Relaxed structures from a DFT study of the reaction SiH4(g) + Cl* → H* + SiH3Cl(g) (exchange with a surface group; the two bonds swap partners) at a surface Si atom on Cl-covered Si0.5Ge0.5(001)-2×1, strained to the lattice of Si (−2.0%)

They can include metastable forms and reference structures, such as a clean host or a free molecule. Learned potentials proposed many of the starting structures, and made any amorphous part.

A slab (Cl16Ge55H36Si58), relaxed in r2SCAN+rVV10 with the first 64 atoms held:
165
Lattice="15.3748 0 0 0 15.3748 0 0 0 27.5" pbc="T T F"
H 1.922 0.803 6.033
H 5.766 0.766 6
H 9.609 0.803 6.033
H 13.453 0.766 6
H 1.922 3.04 6.033
H 9.609 3.04 6.033
H 5.766 3.078 6
H 13.453 3.078 6
H 1.922 4.647 6.033
H 5.766 4.647 6.033
H 9.609 4.61 6
H 13.453 4.61 6
H 1.922 6.884 6.033
H 5.766 6.884 6.033
H 9.609 6.921 6
H 13.453 6.921 6
H 1.922 8.453 6
H 5.766 8.453 6
H 9.609 8.453 6
H 13.453 8.491 6.033
H 13.453 10.728 6.033
H 1.922 10.765 6
H 5.766 10.765 6
H 9.609 10.765 6
H 1.922 12.335 6.033
H 5.766 12.335 6.033
H 9.609 12.297 6
H 13.453 12.335 6.033
H 1.922 14.571 6.033
H 5.766 14.571 6.033
H 9.609 14.609 6
H 13.453 14.571 6.033
Si 1.922 1.922 7.018
Ge 5.766 1.922 7.018
Si 9.609 1.922 7.018
Ge 13.453 1.922 7.018
Si 1.922 5.766 7.018
Si 5.766 5.766 7.018
Ge 9.609 5.766 7.018
Ge 13.453 5.766 7.018
Ge 1.922 9.609 7.018
Ge 5.766 9.609 7.018
Ge 9.609 9.609 7.018
Si 13.453 9.609 7.018
Si 1.922 13.453 7.018
Si 5.766 13.453 7.018
Ge 9.609 13.453 7.018
Si 13.453 13.453 7.018
Si 0 1.922 8.424
Ge 3.844 1.922 8.424
Si 7.687 1.922 8.424
Ge 11.531 1.922 8.424
Ge 0 5.766 8.424
Si 3.844 5.766 8.424
Ge 7.687 5.766 8.424
Ge 11.531 5.766 8.424
Ge 0 9.609 8.424
Si 3.844 9.609 8.424
Si 7.687 9.609 8.424
Si 11.531 9.609 8.424
Ge 0 13.453 8.424
Ge 3.844 13.453 8.424
Si 7.687 13.453 8.424
Si 11.531 13.453 8.424
Si 7.691 0.002 9.783
Si 15.344 0.029 9.813
Ge 7.661 3.818 9.832
Si 11.578 3.842 9.828
Ge 15.319 3.814 9.842
Si 3.863 3.869 9.787
Ge 3.84 7.691 9.815
Ge 7.688 7.715 9.842
Ge 11.548 7.719 9.844
Si 15.371 7.689 9.818
Ge 3.849 11.499 9.839
Si 7.695 11.528 9.781
Si 11.536 11.53 9.78
Si 15.363 11.528 9.823
Ge 3.837 0 9.869
Ge 11.559 15.344 9.86
Si 1.891 7.716 11.148
Si 9.613 11.533 11.116
Si 1.867 0.022 11.166
Ge 1.95 3.821 11.16
Ge 9.643 3.814 11.176
Si 9.617 7.725 11.192
Si 1.89 11.505 11.156
Si 9.577 15.362 11.16
Si 13.492 0.003 11.285
Ge 5.721 3.849 11.292
Si 13.421 3.817 11.292
Ge 5.759 7.701 11.314
Ge 13.499 7.707 11.298
Ge 5.813 11.517 11.281
Ge 13.444 11.537 11.26
Ge 5.809 15.37 11.285
Si 1.926 1.901 12.533
Si 9.602 1.877 12.522
Ge 1.913 5.799 12.525
Ge 9.626 5.793 12.546
Si 1.907 9.607 12.502
Si 9.607 9.642 12.496
Ge 1.9 13.448 12.507
Si 9.59 13.438 12.473
Si 13.445 1.91 12.674
Ge 13.486 5.737 12.745
Si 13.49 9.625 12.721
Si 13.485 13.475 12.683
Ge 5.731 1.92 12.768
Ge 5.767 5.772 12.777
Ge 5.774 9.615 12.805
Ge 5.79 13.442 12.77
Si 3.716 1.907 14.038
Ge 11.468 1.941 14.011
Ge 0.046 1.966 14.013
Si 0.089 9.605 13.995
Si 3.706 9.588 14.017
Si 7.83 9.624 14.038
Ge 11.476 9.573 13.997
Si 0.041 13.406 14.014
Si 3.751 13.44 14.022
Si 7.824 13.427 14.024
Ge 11.471 13.459 13.959
Ge 7.781 1.883 14.068
Si 0.099 5.781 14.06
Ge 3.752 5.818 14.11
Ge 7.781 5.813 14.122
Ge 11.482 5.778 14.114
Ge 3.084 3.823 15.309
Si 10.898 3.834 15.327
Si 0.641 3.878 15.304
Si 0.671 7.712 15.258
Si 3.083 7.745 15.312
Si 10.839 7.71 15.321
Si 8.434 7.757 15.321
Si 0.624 11.51 15.251
Ge 3.074 11.523 15.252
Si 8.375 11.532 15.273
Ge 10.82 11.526 15.266
Ge 0.64 15.342 15.277
Si 8.365 15.313 15.299
Ge 3.138 15.35 15.293
Ge 10.806 15.368 15.288
Ge 8.457 3.832 15.353
Cl 11.627 3.768 17.238
Cl 15.295 3.857 17.22
Cl 15.298 7.732 17.173
Cl 3.769 7.786 17.243
Cl 7.703 7.79 17.239
Cl 11.563 7.786 17.237
Cl 7.632 11.542 17.182
Cl 15.28 11.5 17.167
Cl 7.633 15.289 17.207
Cl 3.839 3.79 17.33
Cl 3.821 11.522 17.279
Cl 11.571 11.562 17.287
Cl 3.88 15.35 17.314
Cl 11.562 15.336 17.304
Cl 15.27 15.355 17.298
Cl 7.72 3.795 17.383
H 9.967 5.922 19.199
H 7.733 5.792 20.115
Si 9.15 5.42 20.327
H 9.274 3.946 20.409
H 9.63 6.028 21.59
